Relaxed surfaces of Bi2OSe2 (P4/nmm)

Miller indices refer to the conventional cell with roughly a = 4.1 Å, c = 15.0 Å. A slab's termination, or an adsorbate's site, needn't be the most stable one. Unless it was free, the lattice is the bulk crystal's, which may come from another functional.

A (001) slab with H added as an adsorbate (8 Bi, 1 H, 4 O and 8 Se atoms, net moment 0.3 μB), relaxed in r2SCAN+rVV10 with the first 14 atoms held:
21
Lattice="4.0401 4.0401 0 -4.0401 4.0401 0 0 0 26.1553" pbc="T T F"
Se 1.01 1.01 5.871
Se 1.01 5.05 5.871
Bi -1.01 3.03 6.518
Bi 3.03 3.03 6.518
Se -1.01 3.03 9.147
Se 3.03 3.03 9.147
Bi 1.01 1.01 10.605
Bi 1.01 5.05 10.605
O -1.01 1.01 11.828
O -3.03 3.03 11.828
O 1.01 3.03 11.828
O -1.01 5.05 11.828
Bi -1.01 3.03 13.05
Bi 3.03 3.03 13.05
Se 1.027 5.067 14.473
Se -3.046 5.032 14.562
Bi 1.115 5.139 17.105
Bi -2.702 5.371 17.143
Se -0.838 3.191 17.5
Se -0.439 7.625 18.703
H -3.9 4.156 19.949

A (001) slab with H added as an adsorbate (8 Bi, 1 H, 4 O and 8 Se atoms, net moment 1 μB), relaxed in r2SCAN+rVV10 with the first 14 atoms held:
21
Lattice="4.0401 4.0401 0 -4.0401 4.0401 0 0 0 26.1553" pbc="T T F"
Se 1.01 1.01 5.871
Se 1.01 5.05 5.871
Bi -1.01 3.03 6.518
Bi 3.03 3.03 6.518
Se -1.01 3.03 9.147
Se 3.03 3.03 9.147
Bi 1.01 1.01 10.605
Bi 1.01 5.05 10.605
O -1.01 1.01 11.828
O -3.03 3.03 11.828
O 1.01 3.03 11.828
O -1.01 5.05 11.828
Bi -1.01 3.03 13.05
Bi 3.03 3.03 13.05
Se 1.01 1.01 14.45
Se 1.009 5.05 14.504
Bi 1.007 5.048 17.117
Bi 1.008 1.008 17.261
Se -1.011 3.029 17.611
Se 3.028 3.029 17.611
H 1.009 1.009 19.17

A (001) slab with H added as an adsorbate (8 Bi, 1 H, 4 O and 8 Se atoms), relaxed in r2SCAN+rVV10 with the first 14 atoms held:
21
Lattice="4.0401 4.0401 0 -4.0401 4.0401 0 0 0 26.1553" pbc="T T F"
Se 1.01 1.01 5.871
Se 1.01 5.05 5.871
Bi -1.01 3.03 6.518
Bi 3.03 3.03 6.518
Se -1.01 3.03 9.147
Se 3.03 3.03 9.147
Bi 1.01 1.01 10.605
Bi 1.01 5.05 10.605
O -1.01 1.01 11.828
O -3.03 3.03 11.828
O 1.01 3.03 11.828
O -1.01 5.05 11.828
Bi -1.01 3.03 13.05
Bi 3.03 3.03 13.05
Se 1.026 5.037 14.489
Se 0.99 1.025 14.55
Bi -2.751 4.755 17.143
Bi 1.065 4.972 17.121
Se -0.895 6.927 17.488
Se -0.528 2.472 18.716
H -0.103 1.905 20.025

A (001) slab with H added as an adsorbate (8 Bi, 1 H, 4 O and 8 Se atoms, net moment 0.8 μB), relaxed in r2SCAN+rVV10 with the first 14 atoms held:
21
Lattice="4.0401 4.0401 0 -4.0401 4.0401 0 0 0 26.1553" pbc="T T F"
Se 1.01 1.01 5.871
Se 1.01 5.05 5.871
Bi -1.01 3.03 6.518
Bi 3.03 3.03 6.518
Se -1.01 3.03 9.147
Se 3.03 3.03 9.147
Bi 1.01 1.01 10.605
Bi 1.01 5.05 10.605
O -1.01 1.01 11.828
O -3.03 3.03 11.828
O 1.01 3.03 11.828
O -1.01 5.05 11.828
Bi -1.01 3.03 13.05
Bi 3.03 3.03 13.05
Se -2.958 5.048 14.609
Se 1.081 5.05 14.607
Bi -1.42 4.722 16.797
Bi 2.62 5.367 16.795
Se 1.141 3.023 18.062
Se 0.964 7.064 18.135
H 1.913 3.021 19.317

A (001) slab (8 Bi, 4 O and 8 Se atoms), relaxed in r2SCAN+rVV10 with the first 14 atoms held:
20
Lattice="4.0401 4.0401 0 -4.0401 4.0401 0 0 0 26.1553" pbc="T T F"
Se 1.01 1.01 5.871
Se 1.01 5.05 5.871
Bi -1.01 3.03 6.518
Bi 3.03 3.03 6.518
Se -1.01 3.03 9.147
Se 3.03 3.03 9.147
Bi 1.01 1.01 10.605
Bi 1.01 5.05 10.605
O -1.01 1.01 11.828
O -3.03 3.03 11.828
O 1.01 3.03 11.828
O -1.01 5.05 11.828
Bi -1.01 3.03 13.05
Bi 3.03 3.03 13.05
Se 0.999 1 14.471
Se 1.007 5.048 14.488
Bi 1.021 1.021 17.087
Bi 1.025 5.064 17.103
Se -0.999 3.042 17.535
Se -0.999 7.081 17.52

A (001) slab (8 Bi, 4 O and 8 Se atoms), relaxed in HSE06+D4 with the first 14 atoms held:
20
Lattice="4.0401 4.0401 0 -4.0401 4.0401 0 0 0 26.1553" pbc="T T F"
Se 1.01 1.01 5.871
Se 1.01 5.05 5.871
Bi -1.01 3.03 6.518
Bi 3.03 3.03 6.518
Se -1.01 3.03 9.147
Se 3.03 3.03 9.147
Bi 1.01 1.01 10.605
Bi 1.01 5.05 10.605
O -1.01 1.01 11.828
O -3.03 3.03 11.828
O 1.01 3.03 11.828
O -1.01 5.05 11.828
Bi -1.01 3.03 13.05
Bi 3.03 3.03 13.05
Se 1.01 1.01 14.441
Se 1.01 5.05 14.441
Bi 1.01 1.01 17.037
Bi 1.01 5.05 17.037
Se -1.01 3.03 17.428
Se 3.03 3.03 17.428

A (001) slab with H added as an adsorbate (8 Bi, 1 H, 4 O and 8 Se atoms, net moment 1 μB), relaxed in HSE06+D4 with the first 14 atoms held:
21
Lattice="4.0401 4.0401 0 -4.0401 4.0401 0 0 0 26.1553" pbc="T T F"
Se 1.01 1.01 5.871
Se 1.01 5.05 5.871
Bi -1.01 3.03 6.518
Bi 3.03 3.03 6.518
Se -1.01 3.03 9.147
Se 3.03 3.03 9.147
Bi 1.01 1.01 10.605
Bi 1.01 5.05 10.605
O -1.01 1.01 11.828
O -3.03 3.03 11.828
O 1.01 3.03 11.828
O -1.01 5.05 11.828
Bi -1.01 3.03 13.05
Bi 3.03 3.03 13.05
Se 1.038 5.09 14.38
Se -3.056 5.02 14.572
Bi 1.333 5.144 16.951
Bi -2.619 5.432 17.121
Se -0.65 3.307 17.424
Se -0.143 7.734 18.626
H -2.991 3.459 19.474

A (001) slab with H added as an adsorbate (8 Bi, 1 H, 4 O and 8 Se atoms), relaxed in HSE06+D4 with the first 14 atoms held:
21
Lattice="4.0401 4.0401 0 -4.0401 4.0401 0 0 0 26.1553" pbc="T T F"
Se 1.01 1.01 5.871
Se 1.01 5.05 5.871
Bi -1.01 3.03 6.518
Bi 3.03 3.03 6.518
Se -1.01 3.03 9.147
Se 3.03 3.03 9.147
Bi 1.01 1.01 10.605
Bi 1.01 5.05 10.605
O -1.01 1.01 11.828
O -3.03 3.03 11.828
O 1.01 3.03 11.828
O -1.01 5.05 11.828
Bi -1.01 3.03 13.05
Bi 3.03 3.03 13.05
Se 1.028 5.068 14.432
Se -3.044 5.034 14.51
Bi 1.101 5.13 17.043
Bi -2.709 5.366 17.072
Se -0.847 3.184 17.384
Se -0.449 7.62 18.554
H -3.958 4.103 19.843
